Relaxed structures from a DFT study of Si on Ru's site paired with one Ru vacancy in RuSi (Pm-3m)

They can include metastable forms and reference structures, such as a clean host or a free molecule. Learned potentials proposed many of the starting structures, and made any amorphous part.

A periodic cell (Ru106Si109), relaxed in r2SCAN:
215
Lattice="8.7413 8.7413 8.7413 8.7413 -8.7413 -8.7413 -8.7413 8.7413 -8.7413" pbc="T T T"
Ru 0.014 0.005 -14.564
Si 1.541 -1.371 -13.175
Si 4.283 -1.368 -13.188
Si 1.542 1.381 -13.188
Si 4.278 1.373 -13.196
Si 4.379 -4.364 -13.094
Si -1.437 1.454 -13.116
Si 1.453 4.368 -13.107
Si 4.373 4.367 -13.107
Ru 0 -0.001 -11.65
Ru 5.822 -0.004 -11.651
Ru 0.003 2.911 -11.659
Ru 5.824 -2.912 -11.65
Ru 2.911 0.008 -11.645
Ru 2.912 2.92 -11.65
Si 7.293 -7.286 -10.187
Si 4.364 -4.362 -10.195
Si 7.282 -4.367 -10.197
Si 4.37 -1.464 -10.195
Si 7.274 -1.453 -10.205
Si 7.267 1.445 -10.206
Si -1.448 1.454 -10.202
Si 1.453 1.463 -10.201
Si 4.373 1.462 -10.203
Si -4.304 4.33 -10.239
Si -1.442 4.372 -10.198
Si 1.467 4.365 -10.205
Si 4.37 4.362 -10.207
Si 7.279 4.37 -10.2
Si -4.379 7.287 -10.156
Si 1.462 7.283 -10.197
Ru 8.739 -5.823 -8.739
Ru 5.827 -2.915 -8.732
Ru 8.738 -2.905 -8.742
Ru 2.911 0.001 -8.732
Ru 5.825 -0.001 -8.738
Ru 8.736 0.006 -8.744
Ru -2.91 2.914 -8.744
Ru 0.001 2.913 -8.739
Ru 2.917 2.915 -8.738
Ru 5.832 2.914 -8.74
Ru 8.736 2.909 -8.745
Ru -2.89 5.833 -8.737
Ru 0.025 5.826 -8.743
Ru 2.94 5.827 -8.743
Ru 5.866 5.826 -8.743
Ru 5.834 8.738 -8.742
Si 7.296 -7.278 -7.289
Si 4.371 -4.372 -7.282
Si 7.291 -4.375 -7.279
Si 1.455 -1.456 -7.28
Si 4.367 -1.458 -7.279
Si 7.282 -1.457 -7.283
Si 10.197 -1.452 -7.284
Si -1.457 1.459 -7.285
Si 1.458 1.457 -7.284
Si 4.369 1.456 -7.284
Si 7.277 1.452 -7.282
Si -4.38 4.414 -7.283
Si -1.462 4.381 -7.277
Si 1.462 4.372 -7.287
Si 4.377 4.37 -7.285
Si 7.3 4.383 -7.281
Si -1.468 7.282 -7.288
Si 1.461 7.282 -7.288
Si 4.381 7.283 -7.286
Si 7.315 7.277 -7.293
Si 10.172 4.348 -7.217
Si -4.491 7.321 -7.248
Si -7.154 7.388 -7.182
Si -7.2 10.136 -7.199
Si -4.459 10.123 -7.196
Ru 8.741 -5.822 -5.829
Ru 11.652 -5.817 -5.821
Ru 5.825 -2.915 -5.82
Ru 8.738 -2.91 -5.828
Ru 11.653 -2.904 -5.827
Ru -0.003 0.001 -5.827
Ru 2.912 -0.003 -5.822
Ru 5.824 -0.002 -5.826
Ru 8.739 0.002 -5.827
Ru -0.001 2.916 -5.828
Ru 2.914 2.912 -5.827
Ru 5.829 2.914 -5.827
Ru 8.733 2.905 -5.822
Ru 11.653 2.907 -5.825
Ru -2.909 5.826 -5.819
Ru 0.004 5.827 -5.829
Ru 2.919 5.826 -5.829
Ru 5.834 5.828 -5.831
Ru 8.742 5.826 -5.819
Ru -2.929 8.744 -5.826
Ru -0.004 8.737 -5.833
Ru 2.916 8.737 -5.832
Ru 5.836 8.739 -5.83
Ru 2.912 11.65 -5.829
Ru 11.656 5.815 -5.749
Si 4.372 -4.371 -4.372
Si 7.293 -4.374 -4.375
Si 1.461 -1.457 -4.366
Si 4.365 -1.461 -4.355
Si 7.285 -1.457 -4.369
Si 10.199 -1.455 -4.372
Si -1.465 1.468 -4.377
Si 1.458 1.46 -4.371
Si 4.37 1.459 -4.37
Si 7.276 1.451 -4.361
Si 10.2 1.457 -4.368
Si 13.111 1.458 -4.369
Si -1.469 4.384 -4.377
Si 1.456 4.373 -4.371
Si 4.373 4.373 -4.372
Si 7.293 4.382 -4.373
Si -1.473 7.276 -4.37
Si 1.454 7.282 -4.374
Si 4.375 7.283 -4.374
Si 7.296 7.281 -4.365
Si -1.49 10.182 -4.388
Si 1.452 10.185 -4.385
Si 4.377 10.187 -4.383
Si 10.192 4.376 -4.345
Ru 5.832 -2.915 -2.914
Ru 8.742 -2.911 -2.915
Ru 11.658 -2.909 -2.913
Ru 2.912 0.004 -2.921
Ru 5.827 0.001 -2.917
Ru 8.741 0 -2.912
Ru 11.656 0.001 -2.916
Ru -0.003 2.916 -2.917
Ru 2.913 2.916 -2.918
Ru 5.827 2.916 -2.915
Ru 8.739 2.912 -2.912
Ru 11.654 2.91 -2.912
Ru 14.568 2.913 -2.912
Ru 0 5.827 -2.915
Ru 2.913 5.829 -2.916
Ru 5.825 5.828 -2.915
Ru 8.739 5.83 -2.91
Ru 11.653 5.824 -2.87
Ru -0.004 8.738 -2.918
Ru 2.912 8.74 -2.92
Ru 5.827 8.741 -2.916
Ru -2.92 11.65 -2.92
Ru -0.019 11.634 -2.936
Ru 2.911 11.641 -2.929
Ru 5.833 11.644 -2.926
Ru 2.909 14.549 -2.86
Si 1.368 13.017 -1.553
Si 13.118 -1.457 -1.458
Si 1.431 -1.388 -1.481
Si 1.451 1.483 -1.452
Si 4.379 1.475 -1.451
Si 10.197 1.457 -1.455
Si 13.115 1.457 -1.455
Si 7.282 4.372 -1.454
Si 10.201 4.378 -1.454
Si 1.452 7.286 -1.461
Si 4.371 7.288 -1.459
Si 7.291 7.291 -1.462
Si 10.195 7.279 -1.453
Si 1.453 10.187 -1.462
Si 4.372 10.197 -1.458
Si 7.279 -1.449 -1.448
Si 7.272 1.451 -1.444
Si 1.46 4.375 -1.45
Si 4.364 4.374 -1.449
Si -1.441 16.03 -1.445
Si 2.79 14.437 -0.132
Ru 0.001 0.009 -0.002
Ru 5.832 0.01 -0.002
Ru 8.745 -0.001 -0.002
Ru 11.661 -0.001 -0.003
Ru 2.914 0.079 -0.013
Ru 5.824 2.92 0.001
Ru 8.742 2.913 -0.001
Ru 11.654 2.913 0
Ru 14.566 2.913 0
Ru 2.911 2.958 -0.004
Ru 5.827 5.838 -0.002
Ru 8.738 5.827 0.008
Ru 11.653 5.826 0.032
Ru 2.912 5.86 -0.002
Ru 5.825 8.749 -0.002
Ru 8.738 8.741 0.004
Ru 2.91 8.774 -0.005
Ru 2.909 11.709 -0.021
Ru 0.091 14.569 0
Si 7.268 1.458 1.447
Si 4.37 4.374 1.449
Si 10.195 1.454 1.454
Si 13.117 1.454 1.455
Si 1.454 4.375 1.45
Si 7.274 4.364 1.46
Si 10.194 4.368 1.458
Si 4.367 7.29 1.456
Si 7.282 7.286 1.456
Si 1.461 10.204 1.456
Si 4.364 10.214 1.452
Ru 5.822 2.919 2.909
Ru 8.737 2.91 2.91
Ru 14.568 2.912 2.912
Ru 5.825 5.832 2.912
Ru 8.736 5.826 2.919
Ru 11.652 5.824 2.946
Ru 2.912 8.747 2.91
Ru 5.825 8.744 2.911
Ru 5.827 11.653 2.914
Si 7.267 4.363 4.358
Si 10.194 4.366 4.359
Si 4.369 7.286 4.369
Si 7.277 7.287 4.365
Ru 5.832 5.83 5.827
Ru 8.736 5.825 5.822
Ru 5.829 8.743 5.827
Ru 8.733 8.747 5.818

A periodic cell (Ru106Si109), relaxed in r2SCAN:
215
Lattice="8.7413 8.7413 8.7413 8.7413 -8.7413 -8.7413 -8.7413 8.7413 -8.7413" pbc="T T T"
Si 1.528 -1.528 -15.951
Si -1.45 1.45 -16.024
Ru 0.002 -0.002 -14.569
Si 4.296 -4.296 -13.171
Si 1.53 -1.529 -13.175
Si 4.297 -1.531 -13.173
Si -1.443 1.443 -13.123
Si 1.456 1.449 -13.111
Ru 0.006 -0.005 -11.66
Ru 2.914 -0.002 -11.659
Ru -2.906 2.906 -11.664
Ru 0 2.913 -11.656
Ru 2.913 2.913 -11.658
Ru 2.914 -2.914 -11.65
Ru -5.829 5.829 -11.589
Si 7.282 -7.282 -10.197
Si 4.374 -4.374 -10.2
Si 1.454 -1.453 -10.201
Si 4.374 -1.453 -10.201
Si 1.461 1.45 -10.206
Si 4.365 1.45 -10.206
Si -1.452 1.452 -10.2
Si 7.28 1.454 -10.198
Si -4.321 4.32 -10.235
Si -1.459 4.374 -10.191
Si 1.456 4.369 -10.2
Si 4.367 4.37 -10.2
Si 7.282 4.374 -10.192
Si -1.461 7.282 -10.19
Si 7.283 7.282 -10.191
Si -5.795 5.805 -8.767
Ru 5.828 -5.828 -8.74
Ru 2.914 -2.913 -8.729
Ru 5.828 -2.914 -8.738
Ru -0.001 0.001 -8.742
Ru 2.914 0.001 -8.741
Ru 5.828 0.001 -8.741
Ru -2.917 2.917 -8.737
Ru -0.004 2.913 -8.742
Ru 2.912 2.913 -8.744
Ru 5.827 2.913 -8.743
Ru -2.955 5.828 -8.747
Ru -0.013 5.828 -8.741
Ru 2.906 5.828 -8.743
Ru 5.822 5.828 -8.741
Ru -8.741 8.741 -8.74
Ru -2.917 8.74 -8.738
Si 4.371 -4.37 -7.285
Si 7.284 -4.371 -7.286
Si 1.457 -1.457 -7.286
Si 4.37 -1.457 -7.285
Si 7.284 -1.456 -7.287
Si -1.461 1.461 -7.281
Si 1.456 1.457 -7.287
Si 4.37 1.457 -7.287
Si 7.29 1.463 -7.282
Si -1.462 4.368 -7.291
Si 1.455 4.371 -7.286
Si 4.369 4.371 -7.287
Si 7.288 4.368 -7.293
Si -1.464 7.288 -7.292
Si 1.455 7.285 -7.286
Si 4.369 7.284 -7.287
Si 7.29 7.289 -7.293
Si -1.463 10.194 -7.282
Si -4.406 4.405 -7.183
Si 10.251 4.427 -7.198
Si -4.42 7.238 -7.194
Ru 5.83 -5.83 -5.828
Ru 8.743 -5.828 -5.829
Ru 2.914 -2.913 -5.802
Ru 5.828 -2.913 -5.824
Ru 8.742 -2.913 -5.829
Ru -0.002 0.002 -5.829
Ru 2.914 0.001 -5.826
Ru 5.829 0.003 -5.829
Ru 8.742 0.002 -5.829
Ru -2.912 2.912 -5.823
Ru -0.001 2.915 -5.828
Ru 2.913 2.915 -5.83
Ru 5.829 2.915 -5.829
Ru 8.742 2.914 -5.826
Ru -2.928 5.828 -5.826
Ru -0.005 5.828 -5.829
Ru 2.914 5.828 -5.829
Ru 5.833 5.828 -5.829
Ru 8.761 5.828 -5.835
Ru -5.827 8.723 -5.834
Ru -2.914 8.741 -5.825
Ru -0.001 8.741 -5.828
Ru 2.913 8.74 -5.829
Ru 5.829 8.74 -5.83
Ru -5.828 11.649 -5.829
Ru 2.914 11.655 -5.824
Si 4.371 -4.371 -4.37
Si 7.288 -4.372 -4.375
Si 10.198 -4.373 -4.372
Si 1.456 -1.456 -4.368
Si 4.37 -1.455 -4.369
Si 7.288 -1.455 -4.375
Si 10.198 -1.454 -4.372
Si -1.464 1.464 -4.374
Si 1.455 1.461 -4.374
Si 4.371 1.461 -4.374
Si 7.295 1.469 -4.378
Si 10.196 1.463 -4.367
Si 13.113 1.463 -4.366
Si -1.462 4.369 -4.365
Si 1.455 4.372 -4.372
Si 4.373 4.372 -4.373
Si 7.292 4.371 -4.37
Si 10.272 4.444 -4.432
Si -1.462 7.287 -4.366
Si 1.455 7.285 -4.372
Si 4.373 7.284 -4.372
Si 7.292 7.285 -4.37
Si -4.37 10.191 -4.369
Si -1.467 10.189 -4.377
Si 1.455 10.195 -4.374
Si 4.372 10.194 -4.375
Ru 5.822 -2.913 -2.913
Ru 8.734 -2.914 -2.915
Ru 11.652 -2.914 -2.915
Ru -0.006 0.006 -2.922
Ru 2.913 -0.003 -2.916
Ru 5.834 0.008 -2.922
Ru 8.741 0 -2.914
Ru 11.654 0.001 -2.916
Ru -2.918 2.918 -2.917
Ru 0.001 2.915 -2.914
Ru 2.914 2.911 -2.916
Ru 5.828 2.915 -2.915
Ru 8.746 2.919 -2.918
Ru 11.655 2.915 -2.915
Ru -2.915 5.827 -2.915
Ru 0 5.828 -2.916
Ru 2.914 5.83 -2.915
Ru 5.829 5.828 -2.917
Ru 8.744 5.827 -2.919
Ru -2.918 8.737 -2.918
Ru 0 8.742 -2.914
Ru 2.914 8.748 -2.915
Ru 5.828 8.741 -2.915
Ru -0.007 11.649 -2.922
Ru -2.915 11.655 -2.915
Ru 2.913 11.661 -2.914
Si 10.197 -1.456 -1.458
Si 13.109 -1.456 -1.458
Si 4.41 -1.407 -1.485
Si 4.368 1.459 -1.45
Si 7.288 1.462 -1.458
Si 10.202 1.464 -1.464
Si 13.107 1.464 -1.464
Si -1.464 4.376 -1.463
Si 1.456 4.373 -1.458
Si 4.372 4.373 -1.458
Si 7.292 4.376 -1.465
Si 10.195 4.367 -1.459
Si -1.464 7.28 -1.464
Si 1.456 7.285 -1.458
Si 4.372 7.285 -1.459
Si 7.292 7.28 -1.465
Si 1.409 13.075 -1.481
Si 1.459 1.457 -1.449
Si 1.46 10.202 -1.448
Si 4.367 10.199 -1.449
Ru 2.913 -0.012 -0.012
Ru 8.738 0 -0.001
Ru 11.653 0.001 -0.002
Ru 14.568 0.001 -0.001
Ru 0 2.914 -0.001
Ru 2.914 2.917 0
Ru 5.828 2.914 -0.002
Ru 8.741 2.913 0
Ru 11.655 2.913 0.003
Ru -0.001 5.829 -0.002
Ru 2.914 5.833 -0.002
Ru 5.828 5.829 -0.003
Ru 8.74 5.828 0
Ru 0 8.744 -0.001
Ru 5.828 8.745 -0.001
Ru 2.914 8.752 0.001
Ru 0.001 11.658 0.002
Ru 2.913 11.692 -0.007
Ru 0.007 14.57 -0.013
Si 1.452 1.451 1.448
Si 4.373 1.454 1.449
Si 1.453 10.206 1.449
Si 10.197 1.457 1.455
Si 13.112 1.457 1.455
Si 1.457 4.372 1.455
Si 4.37 4.372 1.455
Si 7.284 4.371 1.455
Si 10.198 4.371 1.456
Si 1.457 7.286 1.455
Si 4.371 7.286 1.455
Si 7.285 7.285 1.454
Si 4.373 10.203 1.45
Ru 5.826 2.913 2.912
Ru 8.739 2.912 2.912
Ru 2.913 5.828 2.913
Ru 5.826 5.828 2.912
Ru 8.741 5.828 2.915
Ru 2.913 8.747 2.912
Ru 5.827 8.743 2.913
Ru 2.914 11.67 2.914
Si 4.369 4.369 4.369
Si 7.28 4.37 4.367
Si 10.197 4.371 4.372
Si 4.369 7.287 4.369
Si 7.28 7.286 4.367
Ru 5.829 5.828 5.825
Ru 8.743 5.828 5.825
Ru 5.826 8.741 5.827
Si 10.16 7.321 7.269

A periodic cell (Ru106Si109), relaxed in r2SCAN:
215
Lattice="8.7413 8.7413 8.7413 8.7413 -8.7413 -8.7413 -8.7413 8.7413 -8.7413" pbc="T T T"
Ru 0.008 0.012 -14.569
Ru -2.914 2.915 -14.563
Si 1.538 1.398 -13.204
Si 1.374 -1.346 -13.052
Si -1.453 1.471 -13.107
Si 1.456 4.362 -13.116
Ru 2.914 -0.026 -11.715
Ru 0 2.907 -11.659
Ru 2.909 2.898 -11.671
Ru 2.925 5.821 -11.659
Ru 5.831 -2.925 -11.649
Ru -5.823 5.839 -11.532
Si 7.292 -7.286 -10.186
Si 4.363 -4.363 -10.208
Si 7.277 -4.36 -10.201
Si 4.367 -1.48 -10.239
Si 7.272 -1.459 -10.208
Si 4.366 1.443 -10.224
Si 7.237 1.414 -10.238
Si -1.467 1.478 -10.181
Si 1.46 1.454 -10.217
Si -4.287 4.372 -10.206
Si -1.428 4.38 -10.197
Si 1.476 4.362 -10.208
Si 4.375 4.354 -10.215
Si 7.265 4.361 -10.215
Si 1.473 7.275 -10.194
Si 4.384 7.278 -10.2
Si -4.399 7.267 -10.012
Ru 2.905 -0.015 -8.778
Ru 2.923 2.901 -8.758
Ru 5.832 2.902 -8.75
Ru 8.718 2.897 -8.755
Ru -2.764 5.83 -8.771
Ru 8.733 -8.734 -8.735
Ru 8.73 -5.82 -8.74
Ru 5.811 -2.921 -8.74
Ru 8.729 -2.901 -8.739
Ru 5.814 -0.012 -8.75
Ru 8.727 0.01 -8.741
Ru -2.91 2.927 -8.726
Ru 0.011 2.906 -8.74
Ru 0.089 5.819 -8.747
Ru 2.98 5.818 -8.746
Ru 5.89 5.818 -8.745
Ru 0.018 8.731 -8.732
Ru 2.929 8.735 -8.736
Ru 5.836 8.732 -8.735
Si 7.283 -7.269 -7.287
Si 7.282 -4.369 -7.279
Si 4.362 -1.465 -7.293
Si 7.272 -1.464 -7.287
Si 10.185 -1.444 -7.282
Si 1.463 1.447 -7.296
Si 4.364 1.446 -7.299
Si 7.251 1.426 -7.29
Si -1.453 1.459 -7.283
Si 10.197 1.458 -7.277
Si 10.024 4.215 -7.272
Si -1.407 4.374 -7.278
Si 1.487 4.374 -7.289
Si 4.387 4.36 -7.292
Si 7.28 4.378 -7.282
Si -4.309 4.483 -7.265
Si -1.489 7.315 -7.302
Si 1.479 7.271 -7.281
Si 4.393 7.282 -7.283
Si 7.318 7.274 -7.29
Si 1.459 10.193 -7.279
Si 4.376 10.198 -7.28
Ru -4.906 6.845 -7.155
Si -7.192 7.483 -7.209
Si -4.488 9.997 -7.181
Si -7.214 10.176 -7.235
Ru 2.906 -0.012 -5.866
Ru 8.742 -5.822 -5.831
Ru 5.814 -2.916 -5.831
Ru 8.734 -2.909 -5.83
Ru 11.648 -2.888 -5.828
Ru 5.816 -0.009 -5.839
Ru 8.731 0.002 -5.824
Ru 11.644 0.044 -5.821
Ru -2.914 2.917 -5.829
Ru 0.01 2.902 -5.831
Ru 2.923 2.906 -5.847
Ru 5.832 2.905 -5.834
Ru 8.714 2.887 -5.798
Ru 11.648 3.011 -5.803
Ru -2.741 5.82 -5.809
Ru 0.095 5.816 -5.817
Ru 2.977 5.825 -5.83
Ru 5.875 5.825 -5.826
Ru 8.809 5.818 -5.798
Ru -2.883 8.748 -5.832
Ru 0.025 8.733 -5.829
Ru 2.934 8.741 -5.825
Ru 5.842 8.741 -5.821
Ru -0.004 11.649 -5.827
Ru 2.914 11.656 -5.818
Si 11.366 5.628 -5.65
Si -4.492 7.359 -4.639
Si -4.436 10.117 -4.464
Si 4.369 -4.359 -4.357
Si 7.285 -4.364 -4.368
Si 1.458 -1.454 -4.371
Si 7.277 -1.463 -4.368
Si 10.195 -1.459 -4.368
Si 13.109 -1.455 -4.369
Si 10.189 1.434 -4.353
Si -1.463 1.466 -4.38
Si 1.466 1.453 -4.377
Si 4.36 1.453 -4.378
Si 13.109 1.463 -4.37
Si -1.431 4.38 -4.374
Si 1.473 4.377 -4.376
Si 4.377 4.373 -4.374
Si 7.26 4.37 -4.359
Si -1.441 7.276 -4.359
Si 1.473 7.284 -4.373
Si 4.381 7.29 -4.366
Si 7.276 7.288 -4.366
Si -1.504 10.16 -4.412
Si 1.454 10.188 -4.382
Si 4.377 10.195 -4.376
Si 4.363 -1.459 -4.348
Si 7.24 1.416 -4.341
Si -4.273 4.347 -4.334
Si 10.064 4.235 -4.219
Ru 2.902 0.007 -2.973
Ru 11.651 5.8 -3.027
Ru 5.829 -2.909 -2.923
Ru 8.752 -2.917 -2.922
Ru 5.815 -0.002 -2.926
Ru 8.738 -0.012 -2.904
Ru 11.654 -0.005 -2.908
Ru 14.565 -0.006 -2.909
Ru -0.005 2.918 -2.919
Ru 2.907 2.934 -2.938
Ru 5.809 2.92 -2.919
Ru 8.697 2.876 -2.873
Ru 11.643 2.899 -2.901
Ru 14.567 2.895 -2.904
Ru 0.014 5.828 -2.902
Ru 2.924 5.848 -2.912
Ru 5.833 5.835 -2.907
Ru 8.732 5.82 -2.899
Ru -2.921 8.723 -2.921
Ru 0 8.735 -2.917
Ru 5.823 8.75 -2.904
Ru 8.719 8.747 -2.898
Ru 2.914 8.76 -2.911
Ru -2.93 11.642 -2.931
Ru -0.031 11.628 -2.936
Ru 2.907 11.665 -2.905
Ru 5.824 11.655 -2.911
Si 1.345 13.008 -1.577
Si 1.427 -1.357 -1.494
Si 7.291 -1.444 -1.454
Si 1.449 1.504 -1.47
Si 4.379 1.491 -1.463
Si 1.454 7.299 -1.455
Si 4.367 7.304 -1.453
Si 10.196 7.276 -1.463
Si 1.45 10.191 -1.462
Si 7.234 1.418 -1.408
Si 10.194 1.439 -1.434
Si 13.118 1.441 -1.44
Si 1.461 4.385 -1.448
Si 4.358 4.388 -1.448
Si 7.251 4.357 -1.421
Si 10.192 4.365 -1.439
Si 7.271 7.298 -1.442
Si 4.368 10.219 -1.443
Si -1.445 16.03 -1.448
Ru 2.894 0.172 -0.112
Si 2.68 14.391 -0.075
Ru 5.846 0.034 -0.016
Ru 5.814 2.94 -0.002
Ru 8.737 2.906 0.012
Ru 11.652 2.911 0.005
Ru 14.56 2.908 0.003
Ru 2.898 3.015 -0.021
Ru 8.736 5.824 0.003
Ru 11.645 5.82 -0.022
Ru 2.906 5.904 0.003
Ru 5.821 5.855 0.004
Ru 8.732 8.738 -0.002
Ru 2.902 8.815 0.006
Ru 5.816 8.762 0.009
Ru 2.915 11.775 0.007
Ru 0.108 14.579 -0.004
Si 1.453 4.386 1.449
Si 4.365 4.373 1.444
Si 7.267 1.46 1.451
Si 7.27 4.365 1.463
Si 10.188 4.363 1.461
Si 13.108 4.366 1.459
Si 4.362 7.303 1.461
Si 7.278 7.29 1.459
Si 10.188 7.281 1.451
Si 4.362 10.238 1.465
Ru 2.921 2.916 2.896
Ru 5.821 2.919 2.898
Ru 5.821 5.838 2.911
Ru 8.736 5.825 2.918
Ru 11.645 5.822 2.944
Ru 8.732 8.737 2.911
Ru 5.814 8.751 2.917
Si 7.258 4.353 4.346
Si 4.37 4.363 4.362
Si 10.19 4.368 4.363
Si 7.271 7.288 4.36
Ru 5.838 5.823 5.823
Ru 8.743 5.827 5.827
Ru 8.723 8.749 5.817
